Relaxed point defects in MgGe2SeCl4 (P3m1)

Each is one defect in a periodic cell, named by the atoms that it adds and removes. Nearby atoms may have rearranged, and its site needn't be the most stable one. Unless it was free, the lattice is the bulk crystal's, which may come from another functional.

S in place of one Cl atom (Cl27Ge14Mg7SSe7, charge -1), loosely relaxed in r2SCAN+rVV10:
56
Lattice="7.3838 6.3946 0 -1.846 9.5918 0 0 0 16.756" pbc="T T T"
Mg 1.839 3.191 0.024
Mg -0.003 6.392 0.014
Mg 3.689 6.391 0.016
Mg 1.843 9.592 0.025
Mg 5.536 9.587 0.014
Mg 3.687 12.784 0.015
Mg 5.537 15.98 0.025
Cl -0.003 2.127 1.382
Cl 1.84 5.328 1.377
Cl 5.532 5.32 1.378
Cl -0.004 8.522 1.382
Cl 3.694 8.522 1.378
Cl 1.842 11.718 1.383
Cl 5.535 11.718 1.374
Ge 0.003 4.269 4.687
Ge 3.684 4.275 4.696
Ge 1.848 7.472 4.696
Ge 5.536 7.461 4.702
Ge -0.007 10.663 4.708
Ge 3.682 10.663 4.683
Ge 5.533 13.874 4.689
Se 0.011 0.013 6.131
Se 1.857 3.212 6.123
Se 0.008 6.409 6.102
Se 3.7 6.409 6.127
Se 1.857 9.607 6.121
Se 5.547 9.612 6.103
Se 3.705 12.801 6.104
Cl 0.007 4.226 9.206
Cl 3.659 10.641 9.24
Cl 5.57 13.847 9.231
Cl 3.793 4.209 9.257
Cl 1.756 7.41 9.268
Cl 5.55 7.571 9.25
S 0.008 10.651 9.424
Ge 1.859 3.104 10.705
Ge 1.762 9.626 10.734
Ge -1.767 9.65 10.71
Ge 0.022 6.378 10.88
Ge 5.53 9.58 10.861
Ge 3.692 12.812 10.889
Ge 3.699 6.397 11.057
Cl 0.043 2.153 12.394
Cl -0.05 8.512 12.404
Cl 1.865 11.692 12.409
Cl 5.352 5.202 12.544
Cl 1.865 5.567 12.544
Cl 3.915 8.433 12.531
Cl 5.544 11.727 12.529
Cl 0 4.257 15.463
Cl 3.676 4.252 15.474
Cl 1.844 7.471 15.474
Cl 5.547 7.45 15.472
Cl -0.004 10.652 15.464
Cl 3.684 10.653 15.465
Cl 5.534 13.855 15.466

S in place of one Cl atom (Cl27Ge14Mg7SSe7, charge +1), loosely relaxed in r2SCAN+rVV10:
56
Lattice="7.3838 6.3946 0 -1.846 9.5918 0 0 0 16.756" pbc="T T T"
Mg 1.841 3.183 0.127
Mg -0.004 6.384 0.131
Mg 3.686 6.384 0.144
Mg 1.836 9.58 0.128
Mg 5.531 9.578 0.13
Mg 3.684 12.779 0.13
Mg 5.533 15.977 0.13
Cl -0.002 2.118 1.504
Cl 1.838 5.314 1.511
Cl 5.536 5.315 1.513
Cl -0.006 8.515 1.506
Cl 3.686 8.516 1.512
Cl 1.839 11.709 1.501
Cl 5.534 11.71 1.497
Ge 0.049 10.648 4.536
Ge 0.019 4.255 4.647
Ge 3.737 10.652 4.642
Ge 3.75 4.266 4.673
Ge 1.883 7.411 4.668
Ge 5.541 7.457 4.66
Ge 5.584 13.817 4.665
Se 1.898 3.15 5.985
Se -1.761 9.609 5.974
Se 1.865 9.595 5.989
Se 0.047 6.377 6.075
Se 3.745 6.38 6.09
Se 5.587 9.58 6.06
Se 3.75 12.782 6.071
Cl 0.159 4.155 8.913
Cl 3.459 10.56 8.939
S -0.029 10.674 8.852
Cl 5.529 14.094 8.932
Cl 3.629 4.17 9.091
Cl 5.621 7.538 9.149
Cl 1.713 7.528 9.223
Ge 1.822 3.126 10.153
Ge -1.778 9.643 10.204
Ge 1.753 9.694 10.245
Ge 3.702 6.39 11.148
Ge -0.026 6.483 11.121
Ge 5.589 9.607 11.121
Ge 3.653 12.748 11.237
Cl -0.132 2.292 12.386
Cl -0.07 8.358 12.41
Cl 1.842 5.503 12.486
Cl 3.806 8.466 12.475
Cl 1.974 11.822 12.463
Cl 5.411 5.276 12.557
Cl 5.457 11.738 12.744
Cl -0.001 4.252 15.583
Cl 3.68 4.257 15.59
Cl 5.532 7.446 15.587
Cl 1.843 7.453 15.586
Cl -0.01 10.645 15.566
Cl 3.678 10.64 15.588
Cl 5.53 13.851 15.588

S in place of one Cl atom (Cl27Ge14Mg7SSe7, atomic moments summing to 0.7 μB), loosely relaxed in r2SCAN+rVV10:
56
Lattice="7.3838 6.3946 0 -1.846 9.5918 0 0 0 16.756" pbc="T T T"
Mg 1.835 3.18 0.062
Mg -0.006 6.383 0.06
Mg 3.685 6.384 0.076
Mg 1.836 9.586 0.066
Mg 5.531 9.58 0.057
Mg 3.684 12.777 0.06
Mg 5.536 15.975 0.063
Cl -0.004 2.119 1.43
Cl 1.834 5.316 1.435
Cl 5.536 5.311 1.434
Cl -0.007 8.516 1.434
Cl 3.69 8.518 1.434
Cl 1.837 11.709 1.432
Cl 5.532 11.71 1.424
Ge 0.03 10.654 4.632
Ge 0.01 4.257 4.688
Ge 3.732 4.275 4.704
Ge 1.878 7.428 4.703
Ge 5.532 7.457 4.7
Ge 3.718 10.659 4.688
Ge 5.564 13.834 4.702
Se 1.888 3.181 6.049
Se -1.795 9.606 6.047
Se 0.036 6.386 6.099
Se 3.73 6.39 6.13
Se 1.866 9.593 6.055
Se 5.57 9.591 6.094
Se 3.733 12.789 6.104
Cl 0.099 4.126 9.032
Cl 3.509 10.622 9.069
S -0.012 10.668 9.12
Cl 5.613 14.02 9.059
Cl 3.696 4.154 9.183
Cl 1.722 7.504 9.224
Cl 5.612 7.569 9.19
Ge 1.819 3.151 10.374
Ge -1.794 9.622 10.398
Ge 1.792 9.66 10.416
Ge -0.019 6.477 10.993
Ge 5.588 9.565 10.976
Ge 3.621 12.783 11.069
Ge 3.684 6.399 11.208
Cl -0.079 2.257 12.332
Cl -0.085 8.402 12.35
Cl 1.957 11.774 12.389
Cl 3.897 8.434 12.543
Cl 5.338 5.225 12.596
Cl 1.845 5.582 12.557
Cl 5.498 11.744 12.619
Cl -0.003 4.25 15.506
Cl 3.671 4.251 15.524
Cl 5.538 7.442 15.519
Cl 1.842 7.464 15.522
Cl -0.007 10.645 15.489
Cl 3.678 10.644 15.51
Cl 5.532 13.851 15.511
